Relaxed structures: GaAs0.5Sb0.5/AlAs on In0.048Ga0.952As(110)

Each layer is strained to the substrate's lattice, and an alloy is one quasirandom cell.

Bulk GaAs0.5Sb0.5, strained in its (110) plane (8 As, 16 Ga and 8 Sb atoms), relaxed in r2SCAN+rVV10:
32
Lattice="8.0214 0 0 0 11.344 0 0 0 8.5104" pbc="T T T"
Ga 3.904 0.032 0.953
As 1.975 4.168 1.04
As 6.053 4.178 1.025
Ga 0.011 5.594 0.971
Sb 6.038 9.942 1.028
As 1.96 9.968 1.016
Ga 0.085 0.134 1.059
Ga 4.008 5.49 1.06
Ga 6.126 2.862 3.073
Ga 1.999 8.653 3.061
As 0.04 1.445 3.158
Sb 3.994 1.424 3.172
Ga 1.918 2.946 3.19
Sb 0.035 7.014 3.171
Sb 3.969 7.014 3.156
Ga 6.013 8.542 3.196
Ga 0.012 0.232 5.317
As 1.96 4.165 5.349
Sb 6.04 4.18 5.336
Ga 3.888 5.594 5.319
Sb 1.976 9.94 5.341
Ga 0.103 5.696 5.434
Sb 6.052 9.952 5.36
Ga 4.007 0.137 5.454
Ga 6.135 8.42 7.447
As 0.026 1.442 7.474
As 3.977 1.462 7.491
Ga 6.024 2.773 7.543
Ga 1.99 2.863 7.455
As 0.05 7.004 7.489
Sb 3.983 7.012 7.477
Ga 1.906 8.538 7.552

Bulk AlAs, strained in its (110) plane (AlAs), relaxed in r2SCAN+rVV10:
{"group": "Imm2", "cell": {"a": 4.004, "b": 4.011, "c": 5.672}, "sites": [["Al", "2a", 0, 0, 0.2501], ["As", "2b", 0, 0.5, 0.4999]]}

A superlattice of the two layers (32 Al, 48 As, 32 Ga and 16 Sb atoms), relaxed in r2SCAN:
128
Lattice="8.0214 0 0 0 11.344 0 0 0 33.0362" pbc="T T T"
Ga 3.915 0.046 0.984
As 1.991 4.214 1.037
As 6.034 4.221 0.989
Ga 0.005 5.627 0.966
Ga 4.009 5.594 0.963
Sb 6.03 9.93 1.04
As 1.978 9.954 0.989
Ga 0.083 0.12 1.087
Ga 6.117 2.902 3.048
As 0.043 1.486 3.147
Sb 3.966 7.034 3.129
Ga 2.003 8.679 3.054
Sb 3.99 1.458 3.181
Ga 1.927 2.995 3.191
Sb 0.042 7.034 3.177
Ga 6.014 8.552 3.216
Ga 0.01 0.272 5.308
Sb 6.044 4.205 5.323
Ga 3.888 5.614 5.295
Sb 1.971 9.972 5.331
As 1.959 4.189 5.36
Ga 0.106 5.722 5.441
Sb 6.056 9.983 5.366
Ga 4.007 0.162 5.456
As 0.026 1.468 7.471
As 3.982 1.485 7.496
Ga 6.025 2.803 7.535
Ga 1.994 2.882 7.463
As 0.049 7.036 7.494
Sb 3.984 7.041 7.454
Ga 6.135 8.454 7.459
Ga 1.907 8.568 7.544
Ga 3.904 0.058 9.472
As 6.052 4.211 9.528
Ga 0.012 5.622 9.486
As 1.96 9.992 9.524
Ga 0.08 0.154 9.563
As 1.978 4.201 9.551
Ga 4.009 5.527 9.557
Sb 6.035 9.959 9.566
As 0.04 1.482 11.65
Ga 6.123 2.893 11.576
Ga 2 8.677 11.57
Sb 3.991 1.456 11.688
Ga 1.918 2.984 11.703
Sb 0.04 7.033 11.695
Sb 3.965 7.033 11.668
Ga 6.014 8.555 11.74
Ga 0.005 0.27 13.798
Sb 6.043 4.203 13.843
Ga 3.893 5.616 13.837
Sb 1.968 9.973 13.841
As 1.953 4.192 13.876
Sb 6.058 9.981 13.895
Ga 4.008 0.158 13.964
Ga 0.093 5.735 13.974
As 0.013 1.431 15.97
As 3.993 1.444 16.026
Ga 6.019 2.799 16.048
Ga 1.997 2.858 15.962
As 0.026 7.053 16.035
Sb 3.999 7.05 15.987
Ga 6.121 8.516 16.04
Ga 1.915 8.558 16.043
Al 0.002 0.008 17.994
As 1.987 4.208 18.024
Al 0.005 5.639 18.035
As 1.99 9.943 18.048
As 6.029 9.935 18.029
Al 4.006 11.327 17.999
As 6.037 4.212 18.055
Al 4.009 5.564 18.129
As 4.014 1.388 20.017
As 8.019 1.384 20.028
Al 1.998 2.789 20.021
Al 6.023 2.796 20.046
As 8.019 7.073 20.022
Al 2.002 8.485 20.026
Al 6.019 8.494 20.019
As 4.012 7.075 20.053
As 2.007 4.23 22.014
As 6.014 4.233 22.034
Al 0 5.646 22.021
Al 4.01 5.651 22.046
As 2.007 9.898 22.032
As 6.014 9.899 22.027
Al 0 11.308 22.028
Al 4.01 11.316 22.022
As 0.001 1.394 24.026
As 4.01 1.396 24.021
Al 2.004 2.812 24.021
Al 6.017 2.81 24.032
As 0.001 7.062 24.024
As 4.009 7.064 24.045
Al 2.005 8.48 24.034
Al 6.016 8.477 24.024
As 2.004 4.222 26.03
As 6.017 4.225 26.036
Al 0.001 5.642 26.025
Al 4.01 5.639 26.037
As 2.004 9.904 26.032
As 6.017 9.906 26.013
Al 0 11.321 26.033
Al 4.01 11.319 26.022
As 4.013 1.387 28.027
As 8.019 1.385 28.048
Al 2.005 2.797 28.031
Al 6.016 2.806 28.038
As 4.012 7.071 28.026
As 8.02 7.069 28.02
Al 2.005 8.483 28.032
Al 6.017 8.488 28.009
As 2.007 4.228 30.021
As 6.013 4.233 30.033
Al 0.008 5.632 30.008
Al 4.002 5.643 30.017
As 2.008 9.898 30.042
As 6.014 9.9 30.011
Al 4.008 11.317 30.034
Al 0.003 11.31 30.059
Al 6.022 8.403 31.948
As 0.013 1.425 32.043
As 3.997 1.431 32.008
Al 2.001 2.831 32.039
Al 6.021 2.808 32.034
As 0.022 7.044 32.004
As 3.99 7.046 32.021
Al 1.998 8.485 32.046
